Relaxed crystal structures

Y2Rh12Si7 (P-3), relaxed in r2SCAN:
{"group": "P-3", "cell": {"a": 9.66, "c": 3.834}, "sites": [["Y", "2d", "1/3", "2/3", 0.2484], ["Rh", "6g", 0.0626, 0.4432, 0.7482], ["Rh", "6g", 0.1191, 0.2622, 0.2438], ["Si", "1a", 0, 0, 0], ["Si", "6g", 0.1099, 0.71, 0.7483]]}

Rh3Zn2Si (Cmmm), relaxed in r2SCAN:
{"group": "Cmmm", "cell": {"a": 4.163, "b": 12.497, "c": 5.992}, "sites": [["Rh", "4k", 0, 0, 0.2593], ["Rh", "8n", 0, 0.3284, 0.2672], ["Zn", "2b", 0.5, 0, 0], ["Zn", "2c", 0.5, 0, 0.5], ["Zn", "4i", 0, 0.1661, 0], ["Si", "4j", 0, 0.1613, 0.5]]}

BaRh12Si6 (R-3m), relaxed in r2SCAN:
{"group": "R-3m", "cell": {"a": 11.049, "c": 8.301}, "sites": [["Ba", "3a", 0, 0, 0], ["Rh", "18g", 0.3666, 0, 0.5], ["Rh", "18h", 0.0871, 0.9129, 0.3635], ["Si", "18h", 0.1447, 0.8553, 0.6155]]}

NdRh2GeSi (P4/mmm), relaxed in r2SCAN:
{"group": "P4/mmm", "cell": {"a": 4.117, "c": 10.334}, "sites": [["Nd", "1a", 0, 0, 0], ["Nd", "1d", 0.5, 0.5, 0.5], ["Rh", "4i", 0, 0.5, 0.2583], ["Si", "2g", 0, 0, 0.3749], ["Ge", "2h", 0.5, 0.5, 0.1257]]}

BaRh2Si2 (P21/c), relaxed in r2SCAN:
{"group": "P2_1/c", "cell": {"a": 7.927, "b": 6.721, "c": 7.68, "beta": 91.39}, "sites": [["Ba", "4e", 0.2358, 0.1148, 0.4953], ["Rh", "4e", 0.139, 0.6678, 0.672], ["Rh", "4e", 0.3787, 0.603, 0.3861], ["Si", "4e", 0.075, 0.5783, 0.3733], ["Si", "4e", 0.4356, 0.651, 0.6847]]}

Mg2Rh3Si (Cmmm), relaxed in r2SCAN:
{"group": "Cmmm", "cell": {"a": 4.241, "b": 12.721, "c": 6.123}, "sites": [["Mg", "2a", 0, 0, 0], ["Mg", "2d", 0, 0, 0.5], ["Mg", "4i", 0, 0.3335, 0], ["Rh", "4l", 0, 0.5, 0.2642], ["Rh", "8n", 0, 0.1732, 0.2739], ["Si", "4j", 0, 0.3409, 0.5]]}

Mg2Rh3Si (P4132), relaxed in r2SCAN:
{"group": "P4_132", "cell": {"a": 7.148}, "sites": [["Mg", "8c", 0.0248, 0.0248, 0.0248], ["Rh", "12d", 0.125, 0.1616, 0.4116], ["Si", "4a", 0.375, 0.375, 0.375]]}

Mg2Rh3P (P4132), no spin, relaxed in r2SCAN:
{"group": "P4_132", "cell": {"a": 7.09}, "sites": [["Mg", "8c", 0.0431, 0.0431, 0.0431], ["Rh", "12d", 0.125, 0.1801, 0.4301], ["P", "4a", 0.375, 0.375, 0.375]]}

Mg2Rh3P (Cmmm), no spin, relaxed in r2SCAN:
{"group": "Cmmm", "cell": {"a": 4.238, "b": 12.747, "c": 6.134}, "sites": [["Mg", "2a", 0, 0, 0], ["Mg", "2d", 0, 0, 0.5], ["Mg", "4i", 0, 0.3334, 0], ["Rh", "4l", 0, 0.5, 0.2669], ["Rh", "8n", 0, 0.1763, 0.28], ["P", "4j", 0, 0.3459, 0.5]]}
